Relaxed structures from a DFT study of 1,3-dimethylimidazol-2-ylidene adsorbed on dried amorphous SiO2, with strained, exposed Si and 1.4 free OH per nm²

They can include metastable forms and reference structures, such as a clean host or a free molecule. Learned potentials proposed many of the starting structures, and made any amorphous part.

A slab (C5H16N2O58Si29), relaxed in r2SCAN+rVV10 with the first 34 atoms held:
110
Lattice="12.0481 0 0 -0.1842 12.0409 0 0 0 31" pbc="T T F"
H 6.495 8.504 5
H 1.397 2.37 5.221
H 5.891 4.253 5.189
H 11.44 11.547 5.236
O 0.269 11.591 5.618
O 0.771 2.226 5.933
O 8.161 3.645 6.092
H 10.633 4.226 6.212
Si 6.606 3.958 6.436
Si 6.571 8.685 6.449
Si 0.771 0.764 6.654
O 7.192 10.182 6.744
H 2.94 4.14 6.884
Si 9.444 3.98 7.027
O 5.941 2.668 7.147
O 7.549 7.546 7.092
O 5.076 8.57 7.086
O 2.237 0.405 7.21
O 6.488 5.182 7.481
O 9.145 0.083 7.704
O 11.695 0.874 7.784
O 9.067 5.368 7.81
O 3.884 10.753 7.875
O 9.703 2.679 7.951
Si 7.654 6.183 7.968
Si 7.948 10.878 8
Si 3.326 0.06 8.346
Si 10.2 1.178 8.301
Si 4.285 9.267 8.312
O 8.806 9.659 8.647
O 2.967 8.441 8.835
O 6.863 11.426 9.101
O 5.329 9.28 9.562
O 2.308 11.819 9.685
Si 2.994 4.275 8.365
O 3.064 5.87 8.54
Si 5.36 2.494 8.631
O 4.487 1.139 8.656
O 4.358 3.69 9.017
O 1.765 3.612 9.219
O 6.681 2.609 9.549
O 7.378 6.423 9.545
Si 2.869 7.039 9.606
O 10.405 1.044 9.883
Si 9.169 9.519 10.241
O 1.42 6.805 10.301
O 10.66 10.053 10.523
O 9.198 3.19 10.721
O 4.106 7.12 10.666
Si 7.114 11.612 10.691
Si 7.711 2.538 10.772
Si 1.365 3.277 10.768
O 9.028 7.998 10.775
O 11.817 3.078 10.881
O 8.064 0.966 10.976
Si 10.473 2.187 11.031
Si 7.742 7.036 10.993
Si 5.05 8.425 10.952
O 8.069 10.376 11.075
Si 2.038 0.272 11.164
O 2.112 1.91 11.257
O 6.457 7.887 11.532
O 0.332 11.863 11.455
O 1.762 4.595 11.686
O 5.835 11.786 11.678
Si 1.202 6.134 11.76
Si 11.348 10.672 11.866
O 4.296 9.355 12.029
O 6.968 3.138 12.052
O 8.07 5.916 12.114
O 11.726 6.101 12.335
O 2.832 11.622 12.265
O 10.414 1.452 12.448
O 0.277 9.477 12.427
O 1.945 7.222 12.748
O 10.167 11.112 12.877
Si 3.614 10.425 13.033
Si 6.285 0.04 13.301
Si 9.426 0.469 13.432
Si 1.201 8.557 13.371
O 7.695 11.69 13.504
Si 7.349 2.754 13.585
Si 8.229 5.734 13.726
O 6.148 1.598 13.859
O 8.681 1.96 13.935
Si 11.382 6.343 13.921
O 2.458 9.533 13.868
O 4.849 11.141 13.896
O 9.797 6.055 14.126
O 7.617 4.275 14.206
H 6.552 7.123 14.193
O 0.046 7.805 14.336
H 11.259 2.55 14.432
O 7.428 6.907 14.522
H 8.64 10.017 14.735
O 0.054 5.232 14.88
H 0.966 5.43 15.104
H 10.172 9.188 15.076
C 10.188 0.21 15.168
C 11.167 2.483 15.511
C 9.4 9.837 15.487
H 10.356 3.133 15.835
N 10.895 1.1 15.892
N 9.997 11.11 15.888
H 0.05 2.79 15.979
H 8.951 9.374 16.364
C 11.334 0.523 17.059
C 10.698 11.285 17.057
H 11.927 1.065 17.773
H 10.814 10.49 17.773

A slab (C5H16N2O58Si29), relaxed in r2SCAN+rVV10 with the first 34 atoms held:
110
Lattice="12.0481 0 0 -0.1842 12.0409 0 0 0 31" pbc="T T F"
H 6.495 8.504 5
H 1.397 2.37 5.221
H 5.891 4.253 5.189
H 11.44 11.547 5.236
O 0.269 11.591 5.618
O 0.771 2.226 5.933
O 8.161 3.645 6.092
H 10.633 4.226 6.212
Si 6.606 3.958 6.436
Si 6.571 8.685 6.449
Si 0.771 0.764 6.654
O 7.192 10.182 6.744
H 2.94 4.14 6.884
Si 9.444 3.98 7.027
O 5.941 2.668 7.147
O 7.549 7.546 7.092
O 5.076 8.57 7.086
O 2.237 0.405 7.21
O 6.488 5.182 7.481
O 9.145 0.083 7.704
O 11.695 0.874 7.784
O 9.067 5.368 7.81
O 3.884 10.753 7.875
O 9.703 2.679 7.951
Si 7.654 6.183 7.968
Si 7.948 10.878 8
Si 3.326 0.06 8.346
Si 10.2 1.178 8.301
Si 4.285 9.267 8.312
O 8.806 9.659 8.647
O 2.967 8.441 8.835
O 6.863 11.426 9.101
O 5.329 9.28 9.562
O 2.308 11.819 9.685
Si 2.994 4.274 8.365
O 3.063 5.87 8.539
Si 5.36 2.494 8.631
O 4.487 1.139 8.656
O 4.358 3.69 9.018
O 1.765 3.61 9.218
O 6.681 2.609 9.548
O 7.378 6.422 9.545
Si 2.869 7.039 9.605
O 10.404 1.043 9.883
Si 9.169 9.518 10.241
O 1.419 6.804 10.299
O 10.66 10.052 10.523
O 9.198 3.189 10.722
O 4.106 7.118 10.665
Si 7.113 11.611 10.691
Si 7.711 2.537 10.772
Si 1.364 3.276 10.768
O 9.027 7.997 10.775
O 11.817 3.077 10.882
O 8.063 0.965 10.977
Si 10.473 2.185 11.033
Si 7.741 7.035 10.994
Si 5.049 8.425 10.951
O 8.068 10.375 11.075
Si 2.037 0.271 11.164
O 2.112 1.909 11.257
O 6.457 7.887 11.532
O 0.331 11.861 11.454
O 1.762 4.594 11.684
O 5.832 11.785 11.676
Si 1.201 6.132 11.758
Si 11.347 10.67 11.866
O 4.293 9.353 12.027
O 6.966 3.138 12.051
O 8.068 5.916 12.115
O 11.726 6.099 12.334
O 2.83 11.62 12.265
O 0.275 9.475 12.429
O 10.414 1.451 12.451
O 1.945 7.22 12.747
O 10.166 11.111 12.876
Si 3.612 10.422 13.033
Si 6.282 0.038 13.298
Si 9.423 0.466 13.431
Si 1.2 8.554 13.371
O 7.691 11.689 13.5
Si 7.346 2.751 13.584
Si 8.228 5.732 13.727
O 6.145 1.596 13.857
O 8.679 1.957 13.935
Si 11.382 6.339 13.92
O 2.456 9.53 13.868
O 4.847 11.139 13.894
O 9.796 6.054 14.125
O 7.615 4.273 14.206
H 6.54 7.098 14.22
O 0.047 7.799 14.336
H 11.262 2.538 14.479
O 7.428 6.903 14.527
H 8.63 10 14.698
O 0.048 5.222 14.877
H 0.964 5.409 15.094
H 10.159 9.174 15.063
C 10.167 0.195 15.175
C 9.377 9.817 15.464
C 11.13 2.468 15.554
H 10.303 3.11 15.847
N 10.853 1.082 15.92
N 9.962 11.089 15.886
H -0.007 2.779 16.056
H 8.913 9.345 16.328
C 11.264 0.497 17.095
C 10.632 11.258 17.073
H 11.837 1.036 17.828
H 10.732 10.459 17.787

A slab (C5H16N2O58Si29), relaxed in r2SCAN+rVV10 with the first 34 atoms held:
110
Lattice="12.0481 0 0 -0.1842 12.0409 0 0 0 31" pbc="T T F"
H 6.495 8.504 5
H 1.397 2.37 5.221
H 5.891 4.253 5.189
H 11.44 11.547 5.236
O 0.269 11.591 5.618
O 0.771 2.226 5.933
O 8.161 3.645 6.092
H 10.633 4.226 6.212
Si 6.606 3.958 6.436
Si 6.571 8.685 6.449
Si 0.771 0.764 6.654
O 7.192 10.182 6.744
H 2.94 4.14 6.884
Si 9.444 3.98 7.027
O 5.941 2.668 7.147
O 7.549 7.546 7.092
O 5.076 8.57 7.086
O 2.237 0.405 7.21
O 6.488 5.182 7.481
O 9.145 0.083 7.704
O 11.695 0.874 7.784
O 9.067 5.368 7.81
O 3.884 10.753 7.875
O 9.703 2.679 7.951
Si 7.654 6.183 7.968
Si 7.948 10.878 8
Si 3.326 0.06 8.346
Si 10.2 1.178 8.301
Si 4.285 9.267 8.312
O 8.806 9.659 8.647
O 2.967 8.441 8.835
O 6.863 11.426 9.101
O 5.329 9.28 9.562
O 2.308 11.819 9.685
Si 2.994 4.274 8.365
O 3.063 5.87 8.54
Si 5.36 2.494 8.631
O 4.487 1.139 8.656
O 4.358 3.689 9.018
O 1.765 3.61 9.219
O 6.681 2.609 9.548
O 7.378 6.422 9.545
Si 2.869 7.039 9.606
O 10.404 1.043 9.883
Si 9.169 9.518 10.241
O 1.419 6.804 10.3
O 10.659 10.052 10.524
O 9.198 3.189 10.722
O 4.106 7.119 10.665
Si 7.113 11.612 10.691
Si 7.711 2.537 10.772
Si 1.365 3.276 10.768
O 9.027 7.997 10.775
O 11.817 3.077 10.882
O 8.063 0.966 10.976
Si 10.473 2.186 11.032
Si 7.742 7.035 10.993
Si 5.05 8.425 10.951
O 8.067 10.375 11.075
Si 2.037 0.271 11.164
O 2.112 1.909 11.257
O 6.457 7.887 11.533
O 0.331 11.861 11.455
O 1.762 4.594 11.685
O 5.832 11.786 11.676
Si 1.201 6.133 11.759
Si 11.347 10.671 11.867
O 4.294 9.354 12.028
O 6.966 3.138 12.051
O 8.069 5.915 12.114
O 11.726 6.099 12.335
O 2.831 11.62 12.265
O 0.274 9.476 12.43
O 10.414 1.451 12.45
O 1.945 7.221 12.747
O 10.166 11.111 12.877
Si 3.612 10.423 13.033
Si 6.282 0.039 13.299
Si 9.423 0.467 13.431
Si 1.2 8.554 13.372
O 7.691 11.689 13.5
Si 7.346 2.752 13.584
Si 8.228 5.733 13.726
O 6.145 1.597 13.857
O 8.678 1.958 13.934
Si 11.381 6.339 13.921
O 2.456 9.531 13.868
O 4.847 11.14 13.895
O 9.795 6.054 14.126
O 7.615 4.274 14.206
H 6.549 7.117 14.197
O 0.047 7.799 14.337
H 11.245 2.546 14.473
O 7.426 6.905 14.523
H 8.632 10.002 14.704
O 0.048 5.223 14.879
H 0.963 5.411 15.099
H 10.163 9.181 15.068
C 10.167 0.2 15.175
C 11.128 2.475 15.55
C 9.38 9.823 15.469
N 10.851 1.09 15.919
H 10.307 3.12 15.855
N 9.962 11.097 15.889
H -0.002 2.783 16.04
H 8.918 9.351 16.334
C 11.261 0.509 17.096
C 10.63 11.269 17.077
H 11.832 1.051 17.828
H 10.73 10.473 17.792
